Relaxed surfaces of W3B (Cmcm)

Miller indices refer to the conventional cell with roughly a = 3.1 Å, b = 9.3 Å, c = 7.4 Å. A slab's termination, or an adsorbate's site, needn't be the most stable one. Unless it was free, the lattice is the bulk crystal's, which may come from another functional.

A (010) slab (4 B and 12 W atoms), relaxed in RPBE:
16
Lattice="3.1405 0 0 0 7.4337 0 0 0 23.9887" pbc="T T F"
B 0 5.575 8
W 1.57 4.076 8.351
W 1.57 7.074 8.351
W 0 1.858 9.229
W 0 5.575 10.329
W 1.57 0.415 10.967
W 1.57 3.302 10.967
B 0 1.858 11.887
B 1.57 5.575 12.101
W 0 4.132 13.021
W 0 7.019 13.021
W 1.57 1.858 13.66
W 1.57 5.575 14.76
W 0 0.359 15.638
W 0 3.357 15.638
B 1.57 1.858 15.988

A (010) slab with H added as an adsorbate (8 B, 1 H and 24 W atoms), relaxed in RPBE with the first 22 atoms held:
33
Lattice="6.281 0 0 0 7.4337 0 0 0 23.9887" pbc="T T F"
B 0 5.575 6.75
B 3.14 5.575 6.75
W 1.57 4.076 7.101
W 4.711 4.076 7.101
W 1.57 7.074 7.101
W 4.711 7.074 7.101
W 0 1.858 7.979
W 3.14 1.858 7.979
W 0 5.575 9.079
W 3.14 5.575 9.079
W 1.57 0.415 9.717
W 4.711 0.415 9.717
W 1.57 3.302 9.717
W 4.711 3.302 9.717
B 0 1.858 10.637
B 3.14 1.858 10.637
B 1.57 5.575 10.851
B 4.711 5.575 10.851
W 0 4.132 11.771
W 3.14 4.132 11.771
W 0 7.019 11.771
W 3.14 7.019 11.771
W 1.57 1.874 12.395
W 4.711 1.869 12.408
W 1.57 5.547 13.513
W 4.711 5.522 13.512
W 3.146 0.324 14.354
W 6.276 0.324 14.354
W 3.156 3.305 14.426
W 6.266 3.305 14.426
B 1.57 1.798 14.721
B 4.711 1.805 14.747
H 1.57 4.356 15.059

A (010) slab with H added as an adsorbate (8 B, 1 H and 24 W atoms), relaxed in RPBE with the first 22 atoms held:
33
Lattice="6.281 0 0 0 7.4337 0 0 0 23.9887" pbc="T T F"
B 0 5.575 6.75
B 3.14 5.575 6.75
W 1.57 4.076 7.101
W 4.711 4.076 7.101
W 1.57 7.074 7.101
W 4.711 7.074 7.101
W 0 1.858 7.979
W 3.14 1.858 7.979
W 0 5.575 9.079
W 3.14 5.575 9.079
W 1.57 0.415 9.717
W 4.711 0.415 9.717
W 1.57 3.302 9.717
W 4.711 3.302 9.717
B 0 1.858 10.637
B 3.14 1.858 10.637
B 1.57 5.575 10.851
B 4.711 5.575 10.851
W 0 4.132 11.771
W 3.14 4.132 11.771
W 0 7.019 11.771
W 3.14 7.019 11.771
W 1.573 1.858 12.4
W 4.708 1.858 12.4
W 1.585 5.575 13.528
W 4.696 5.575 13.528
W 0 0.372 14.381
W 3.14 0.372 14.386
W 0 3.345 14.381
W 3.14 3.345 14.386
B 1.569 1.858 14.739
B 4.712 1.858 14.739
H 0 5.575 14.78

A (010) slab with OH added as an adsorbate (8 B, 1 H, 1 O and 24 W atoms), relaxed in RPBE with the first 22 atoms held:
34
Lattice="6.281 0 0 0 7.4337 0 0 0 23.9887" pbc="T T F"
B 0 5.575 6.75
B 3.14 5.575 6.75
W 1.57 4.076 7.101
W 4.711 4.076 7.101
W 1.57 7.074 7.101
W 4.711 7.074 7.101
W 0 1.858 7.979
W 3.14 1.858 7.979
W 0 5.575 9.079
W 3.14 5.575 9.079
W 1.57 0.415 9.717
W 4.711 0.415 9.717
W 1.57 3.302 9.717
W 4.711 3.302 9.717
B 0 1.858 10.637
B 3.14 1.858 10.637
B 1.57 5.575 10.851
B 4.711 5.575 10.851
W 0 4.132 11.771
W 3.14 4.132 11.771
W 0 7.019 11.771
W 3.14 7.019 11.771
W 1.563 1.892 12.414
W 4.719 1.893 12.415
W 1.569 5.478 13.505
W 4.712 5.476 13.506
W 0 0.335 14.303
W 3.142 0.282 14.353
W 3.141 3.246 14.391
B 1.564 1.786 14.741
B 4.718 1.785 14.741
W 0.001 3.354 14.794
O 6.277 3.963 16.582
H 6.217 4.898 16.834

A (010) slab with OH added as an adsorbate (8 B, 1 H, 1 O and 24 W atoms), relaxed in RPBE with the first 22 atoms held:
34
Lattice="6.281 0 0 0 7.4337 0 0 0 23.9887" pbc="T T F"
B 0 5.575 6.75
B 3.14 5.575 6.75
W 1.57 4.076 7.101
W 4.711 4.076 7.101
W 1.57 7.074 7.101
W 4.711 7.074 7.101
W 0 1.858 7.979
W 3.14 1.858 7.979
W 0 5.575 9.079
W 3.14 5.575 9.079
W 1.57 0.415 9.717
W 4.711 0.415 9.717
W 1.57 3.302 9.717
W 4.711 3.302 9.717
B 0 1.858 10.637
B 3.14 1.858 10.637
B 1.57 5.575 10.851
B 4.711 5.575 10.851
W 0 4.132 11.771
W 3.14 4.132 11.771
W 0 7.019 11.771
W 3.14 7.019 11.771
W 1.57 1.884 12.396
W 4.712 1.9 12.403
W 4.712 5.424 13.526
W 1.571 5.453 13.525
W 3.176 0.308 14.294
W 6.248 0.307 14.296
W 0.015 3.266 14.522
W 3.129 3.267 14.518
B 1.571 1.724 14.713
B 4.713 1.807 14.752
O 1.572 4.49 15.543
H 1.578 5.159 16.247

A (010) slab (8 B and 24 W atoms), relaxed in RPBE with the first 22 atoms held:
32
Lattice="6.281 0 0 0 7.4337 0 0 0 23.9887" pbc="T T F"
B 0 5.575 6.75
B 3.14 5.575 6.75
W 1.57 4.076 7.101
W 4.711 4.076 7.101
W 1.57 7.074 7.101
W 4.711 7.074 7.101
W 0 1.858 7.979
W 3.14 1.858 7.979
W 0 5.575 9.079
W 3.14 5.575 9.079
W 1.57 0.415 9.717
W 4.711 0.415 9.717
W 1.57 3.302 9.717
W 4.711 3.302 9.717
B 0 1.858 10.637
B 3.14 1.858 10.637
B 1.57 5.575 10.851
B 4.711 5.575 10.851
W 0 4.132 11.771
W 3.14 4.132 11.771
W 0 7.019 11.771
W 3.14 7.019 11.771
W 1.57 1.858 12.406
W 4.71 1.858 12.406
W 1.57 5.573 13.51
W 4.71 5.573 13.51
W 3.14 0.358 14.386
W 6.28 0.358 14.384
W 3.14 3.356 14.387
W 6.28 3.355 14.386
B 1.569 1.857 14.735
B 4.71 1.857 14.735

A (010) slab with N added as an adsorbate (8 B, 1 N and 24 W atoms), relaxed in RPBE with the first 22 atoms held:
33
Lattice="6.281 0 0 0 7.4337 0 0 0 23.9887" pbc="T T F"
B 0 5.575 6.75
B 3.14 5.575 6.75
W 1.57 4.076 7.101
W 4.711 4.076 7.101
W 1.57 7.074 7.101
W 4.711 7.074 7.101
W 0 1.858 7.979
W 3.14 1.858 7.979
W 0 5.575 9.079
W 3.14 5.575 9.079
W 1.57 0.415 9.717
W 4.711 0.415 9.717
W 1.57 3.302 9.717
W 4.711 3.302 9.717
B 0 1.858 10.637
B 3.14 1.858 10.637
B 1.57 5.575 10.851
B 4.711 5.575 10.851
W 0 4.132 11.771
W 3.14 4.132 11.771
W 0 7.019 11.771
W 3.14 7.019 11.771
W 1.563 1.858 12.413
W 4.718 1.858 12.413
W 1.578 5.575 13.6
W 4.703 5.575 13.6
W 3.14 0.392 14.346
W 3.14 3.325 14.346
W 0 0.335 14.428
W 0 3.382 14.428
B 1.546 1.858 14.743
B 4.735 1.858 14.743
N 0 5.575 14.872

A (010) slab with N added as an adsorbate (8 B, 1 N and 24 W atoms), relaxed in RPBE with the first 22 atoms held:
33
Lattice="6.281 0 0 0 7.4337 0 0 0 23.9887" pbc="T T F"
B 0 5.575 6.75
B 3.14 5.575 6.75
W 1.57 4.076 7.101
W 4.711 4.076 7.101
W 1.57 7.074 7.101
W 4.711 7.074 7.101
W 0 1.858 7.979
W 3.14 1.858 7.979
W 0 5.575 9.079
W 3.14 5.575 9.079
W 1.57 0.415 9.717
W 4.711 0.415 9.717
W 1.57 3.302 9.717
W 4.711 3.302 9.717
B 0 1.858 10.637
B 3.14 1.858 10.637
B 1.57 5.575 10.851
B 4.711 5.575 10.851
W 0 4.132 11.771
W 3.14 4.132 11.771
W 0 7.019 11.771
W 3.14 7.019 11.771
W 1.57 1.875 12.389
W 4.711 1.905 12.43
W 4.711 5.384 13.492
W 1.57 5.487 13.619
W 3.187 0.261 14.301
W 6.235 0.261 14.301
W 0.046 3.199 14.523
W 3.095 3.199 14.523
B 1.57 1.641 14.666
B 4.711 1.72 14.86
N 1.57 4.362 15.205

A (010) slab with O added as an adsorbate (8 B, 1 O and 24 W atoms), relaxed in r2SCAN with the first 22 atoms held:
33
Lattice="6.2437 0 0 0 7.3772 0 0 0 23.8501" pbc="T T F"
B 0 5.533 6.722
B 3.122 5.533 6.722
W 1.561 4.046 7.07
W 4.683 4.046 7.07
W 1.561 7.02 7.07
W 4.683 7.02 7.07
W 0 1.844 7.947
W 3.122 1.844 7.947
W 0 5.533 9.03
W 3.122 5.533 9.03
W 1.561 0.409 9.658
W 4.683 0.409 9.658
W 1.561 3.279 9.658
W 4.683 3.279 9.658
B 0 1.844 10.56
B 3.122 1.844 10.56
B 1.561 5.533 10.79
B 4.683 5.533 10.79
W 0 4.098 11.692
W 3.122 4.098 11.692
W 0 6.968 11.692
W 3.122 6.968 11.692
W 1.552 1.844 12.325
W 4.691 1.844 12.325
W 1.583 5.533 13.449
W 4.661 5.533 13.449
W 3.122 0.382 14.247
W 3.122 3.306 14.247
W 0 0.354 14.302
W 0 3.335 14.302
B 1.543 1.844 14.634
B 4.701 1.844 14.634
O 0 5.533 14.807

A (010) slab with O added as an adsorbate (8 B, 1 O and 24 W atoms), relaxed in r2SCAN with the first 22 atoms held:
33
Lattice="6.2437 0 0 0 7.3772 0 0 0 23.8501" pbc="T T F"
B 0 5.533 6.722
B 3.122 5.533 6.722
W 1.561 4.046 7.07
W 4.683 4.046 7.07
W 1.561 7.02 7.07
W 4.683 7.02 7.07
W 0 1.844 7.947
W 3.122 1.844 7.947
W 0 5.533 9.03
W 3.122 5.533 9.03
W 1.561 0.409 9.658
W 4.683 0.409 9.658
W 1.561 3.279 9.658
W 4.683 3.279 9.658
B 0 1.844 10.56
B 3.122 1.844 10.56
B 1.561 5.533 10.79
B 4.683 5.533 10.79
W 0 4.098 11.692
W 3.122 4.098 11.692
W 0 6.968 11.692
W 3.122 6.968 11.692
W 1.561 1.87 12.31
W 4.683 1.902 12.36
W 4.683 5.318 13.408
W 1.561 5.384 13.45
W 3.159 0.235 14.187
W 6.206 0.235 14.187
W 0.013 3.151 14.424
W 3.109 3.151 14.424
B 1.561 1.616 14.581
B 4.683 1.685 14.736
O 1.561 4.337 15.144

A (010) slab (8 B and 24 W atoms), relaxed in HSE06+D4 with the first 22 atoms held:
32
Lattice="6.2437 0 0 0 7.3772 0 0 0 23.8501" pbc="T T F"
B 0 5.533 6.722
B 3.122 5.533 6.722
W 1.561 4.046 7.07
W 4.683 4.046 7.07
W 1.561 7.02 7.07
W 4.683 7.02 7.07
W 0 1.844 7.947
W 3.122 1.844 7.947
W 0 5.533 9.03
W 3.122 5.533 9.03
W 1.561 0.409 9.658
W 4.683 0.409 9.658
W 1.561 3.279 9.658
W 4.683 3.279 9.658
B 0 1.844 10.56
B 3.122 1.844 10.56
B 1.561 5.533 10.79
B 4.683 5.533 10.79
W 0 4.098 11.692
W 3.122 4.098 11.692
W 0 6.968 11.692
W 3.122 6.968 11.692
W 1.561 1.844 12.28
W 4.683 1.844 12.28
W 1.561 5.533 13.371
W 4.683 5.533 13.371
W 0 0.364 14.235
W 3.122 0.364 14.235
W 0 3.325 14.235
W 3.122 3.325 14.235
B 1.561 1.844 14.562
B 4.683 1.844 14.562

A (010) slab with O added as an adsorbate (8 B, 1 O and 24 W atoms), relaxed in HSE06+D4 with the first 22 atoms held:
33
Lattice="6.2437 0 0 0 7.3772 0 0 0 23.8501" pbc="T T F"
B 0 5.533 6.722
B 3.122 5.533 6.722
W 1.561 4.046 7.07
W 4.683 4.046 7.07
W 1.561 7.02 7.07
W 4.683 7.02 7.07
W 0 1.844 7.947
W 3.122 1.844 7.947
W 0 5.533 9.03
W 3.122 5.533 9.03
W 1.561 0.409 9.658
W 4.683 0.409 9.658
W 1.561 3.279 9.658
W 4.683 3.279 9.658
B 0 1.844 10.56
B 3.122 1.844 10.56
B 1.561 5.533 10.79
B 4.683 5.533 10.79
W 0 4.098 11.692
W 3.122 4.098 11.692
W 0 6.968 11.692
W 3.122 6.968 11.692
W 1.553 1.844 12.287
W 4.691 1.844 12.287
W 1.584 5.533 13.418
W 4.66 5.533 13.418
W 3.122 0.383 14.202
W 3.122 3.306 14.202
W 0 0.359 14.255
W 0 3.33 14.255
B 1.543 1.844 14.565
B 4.701 1.844 14.565
O 0 5.533 14.749

A (010) slab (6 B and 18 W atoms), relaxed in r2SCAN:
24
Lattice="3.1219 0 0 0 7.3772 0 0 0 28.4593" pbc="T T F"
B 0 5.533 7.957
W 1.561 4.043 8.313
W 1.561 7.022 8.313
W 0 1.844 9.197
W 0 5.533 10.26
W 1.561 0.422 10.933
W 1.561 3.267 10.933
B 0 1.844 11.875
B 1.561 5.533 12.031
W 0 4.106 12.916
W 0 6.96 12.916
W 1.561 1.844 13.67
W 1.561 5.533 14.789
W 0 0.417 15.543
W 0 3.271 15.543
B 1.561 1.844 16.428
B 0 5.533 16.584
W 1.561 4.11 17.526
W 1.561 6.955 17.526
W 0 1.844 18.199
W 0 5.533 19.263
W 1.561 0.355 20.146
W 1.561 3.334 20.146
B 0 1.844 20.503

A (021) slab (6 B and 18 W atoms), relaxed in r2SCAN:
24
Lattice="3.1219 0 0 1.5609 8.6988 0 0 0 25.4617" pbc="T T F"
W 1.561 8.697 7.612
W 3.121 6.401 7.9
W 1.561 2.017 8.182
B 1.56 4.94 8.273
W 3.121 3.865 9.377
B 3.122 1.406 9.735
W 3.122 8.377 9.761
W 1.561 6.126 10.348
W 1.561 2.348 11.238
W 3.122 0.024 11.872
B 3.122 7.028 11.875
W 3.122 4.554 12.071
W 1.561 6.285 13.391
W 3.122 2.118 13.59
B 1.561 3.812 13.587
W 3.122 8.492 14.224
W 3.122 4.714 15.114
B 3.122 0.735 15.726
W 1.561 2.463 15.701
W 1.562 6.975 16.085
B 3.123 5.9 17.189
W 1.561 0.124 17.28
W 1.562 4.439 17.561
W 3.122 2.143 17.85

A (011) slab (8 B and 24 W atoms), relaxed in r2SCAN:
32
Lattice="3.1219 0 0 0 11.807 0 0 0 26.3276" pbc="T T F"
B 0 9.977 7.673
W 1.561 8.394 8.008
W 0 1.964 8.56
W 1.561 11.357 8.58
W 1.561 4.039 9.021
W 0 6.374 9.259
W 0 9.377 9.883
B 1.561 1.944 10.227
B 1.561 7.727 10.293
W 0 0.316 10.732
W 0 3.365 11.269
W 1.561 5.632 11.454
W 0 7.689 12.044
W 1.561 10.155 12.083
W 1.561 1.35 12.628
B 0 5.443 13.153
B 0 11.54 13.174
W 1.561 3.826 13.699
W 1.561 6.829 14.245
W 0 9.294 14.283
W 1.561 11.352 14.874
W 0 1.812 15.059
W 0 4.861 15.595
B 1.561 9.256 16.035
B 1.561 3.233 16.1
W 0 7.606 16.444
W 0 10.609 17.068
W 1.561 1.137 17.306
W 1.561 5.626 17.748
W 0 3.213 17.767
W 1.561 8.589 18.319
B 0 7.006 18.655

A (041) slab (10 B and 30 W atoms), relaxed in r2SCAN:
40
Lattice="3.1219 0 0 1.5609 15.4576 0 0 0 25.1524" pbc="T T F"
W 1.561 13.05 7.391
B 3.122 0.588 8.118
W 1.561 2.078 8.131
W 1.561 10.597 8.227
W 3.122 4.385 8.41
W 3.122 8.31 8.413
B 3.122 12.219 8.782
W 3.122 14.652 8.835
W 1.561 6.282 9.484
B 1.561 8.785 10.006
W 3.122 1.166 10.419
W 1.561 3.524 10.418
W 3.122 10.445 10.358
W 1.561 12.836 10.411
B 3.122 5.206 10.847
W 3.122 7.647 11.225
W 3.122 14.711 11.72
B 1.561 1.678 12.132
W 3.122 3.309 12.553
W 1.561 5.696 12.587
W 1.561 9.592 12.565
W 3.122 11.979 12.599
B 1.561 13.61 13.02
W 3.122 0.577 13.432
W 3.122 7.641 13.927
B 3.122 10.082 14.306
W 1.561 2.452 14.741
W 1.561 11.765 14.735
W 3.122 14.123 14.733
W 3.122 4.844 14.795
B 1.561 6.503 15.146
W 1.561 9.006 15.668
W 3.122 0.636 16.317
B 3.122 3.07 16.37
W 3.122 6.978 16.739
W 3.122 10.903 16.742
W 1.561 4.691 16.926
W 1.561 13.21 17.021
B 3.122 14.7 17.034
W 1.561 2.238 17.761

A (131) slab (10 B and 30 W atoms), relaxed in r2SCAN:
40
Lattice="6.5707 0 0 2.2249 7.6954 0 0 0 24.711" pbc="T T F"
W 4.45 7.549 7.658
B 0.428 1.183 8.012
W 4.742 1.09 8.214
W 2.247 2.528 8.247
W 6.364 3.434 8.166
B 1.655 4.795 8.197
W 3.999 4.736 8.488
W 6.361 6.079 8.891
W 2.324 6.873 9.152
W 2.555 0.376 10.139
W 4.16 2.715 10.242
B 4.983 0.332 10.337
W 6.713 1.886 10.297
B 5.943 4.227 10.251
W 1.709 4.157 10.46
W 4.126 5.465 11.024
W 6.647 6.177 11.535
W 2.539 7.45 12.149
W 1.921 2.112 12.34
B 3.677 3.612 12.313
W 4.442 1.221 12.371
B 4.911 7.417 12.398
W 6.049 3.578 12.562
W 1.94 4.852 13.176
W 4.461 5.563 13.687
W 6.878 6.871 14.251
W 6.22 1.447 14.414
B 1.38 3.001 14.374
W 2.202 0.618 14.469
B 2.645 6.801 14.46
W 3.808 2.956 14.572
W 6.264 4.156 15.559
W 2.226 4.95 15.82
W 4.589 6.293 16.223
W 4.116 0.804 16.464
W 1.621 2.243 16.497
B 6.932 6.233 16.514
W 2.224 7.594 16.545
B 5.934 2.15 16.699
W 4.138 3.479 17.053
